Relaxed structures: P63/mmc Ti3Al(0001) on R-3 CrI3(0001)

4 cells of Ti3Al(0001) on 3 of CrI3(0001), with [2-1-10] along [01-10]; the film is strained by +4.0% and +4.0% in the plane and −2.2% along its normal. The learned potential PET-MAD placed the film on the substrate, for up to three pairs of terminations. DFT then relaxed up to 6 Å on each side of the interface, with the rest of the substrate held and the rest of the film rigid, and the same atoms of each slab alone.

The strained slab of P63/mmc Ti3Al(0001) alone (20 Al and 60 Ti atoms), relaxed in r2SCAN+rVV10:
80
Lattice="10.3368 5.9679 0 -10.3368 5.9679 0 0 0 22.4" pbc="T T F"
Al -1.716 2.993 6.636
Al -6.885 5.976 6.636
Al 3.452 5.976 6.636
Al -1.716 8.96 6.636
Ti 0.933 1.618 6.807
Ti 3.328 2.992 6.809
Ti 0.934 4.366 6.807
Ti -4.235 4.602 6.807
Ti 6.102 4.602 6.807
Ti -1.841 5.976 6.809
Ti 8.496 5.976 6.809
Ti -4.235 7.35 6.807
Ti 6.102 7.35 6.807
Ti 0.933 7.586 6.807
Ti 3.328 8.96 6.809
Ti 0.934 10.334 6.807
Ti -0.866 1.525 8.888
Ti -3.413 2.994 8.885
Ti -6.034 4.509 8.888
Ti -0.862 4.459 8.888
Ti 4.303 4.509 8.888
Ti -8.582 5.979 8.885
Ti 1.755 5.979 8.885
Ti -6.03 7.443 8.888
Ti 4.306 7.443 8.888
Ti -0.866 7.493 8.888
Ti -3.414 8.963 8.885
Ti -0.862 10.427 8.888
Al 1.732 2.993 9.006
Al -3.436 5.977 9.006
Al 6.901 5.977 9.006
Al 1.732 8.961 9.006
Ti 0.881 1.536 11.199
Al -1.718 2.993 11.199
Ti 3.418 2.986 11.198
Ti -4.287 4.52 11.199
Ti 0.896 4.457 11.199
Ti 6.049 4.52 11.199
Al -6.886 5.977 11.199
Ti -1.751 5.97 11.198
Al 3.451 5.977 11.199
Ti 8.586 5.97 11.198
Ti -4.273 7.441 11.199
Ti 6.064 7.441 11.199
Ti 0.881 7.504 11.199
Al -1.718 8.961 11.199
Ti 3.418 8.954 11.198
Ti 0.896 10.425 11.199
Al 1.73 2.992 13.42
Al -3.439 5.976 13.42
Al 6.898 5.976 13.42
Al 1.73 8.96 13.42
Ti -0.872 1.525 13.495
Ti -3.41 2.993 13.491
Ti -6.04 4.509 13.495
Ti -0.867 4.458 13.495
Ti 4.297 4.509 13.495
Ti -8.579 5.977 13.491
Ti 1.758 5.977 13.491
Ti -6.036 7.442 13.495
Ti 4.301 7.442 13.495
Ti -0.872 7.493 13.495
Ti -3.41 8.961 13.491
Ti -0.867 10.426 13.495
Ti 0.93 1.6 15.645
Ti 0.931 4.372 15.646
Ti -4.238 4.584 15.645
Ti 6.098 4.584 15.645
Ti -4.237 7.356 15.646
Ti 6.1 7.356 15.646
Ti 0.93 7.568 15.645
Ti 0.932 10.34 15.646
Ti 3.321 2.988 15.652
Ti -1.847 5.972 15.652
Ti 8.489 5.972 15.652
Ti 3.321 8.956 15.652
Al -1.721 2.988 15.761
Al -6.889 5.972 15.761
Al 3.448 5.972 15.761
Al -1.721 8.956 15.761
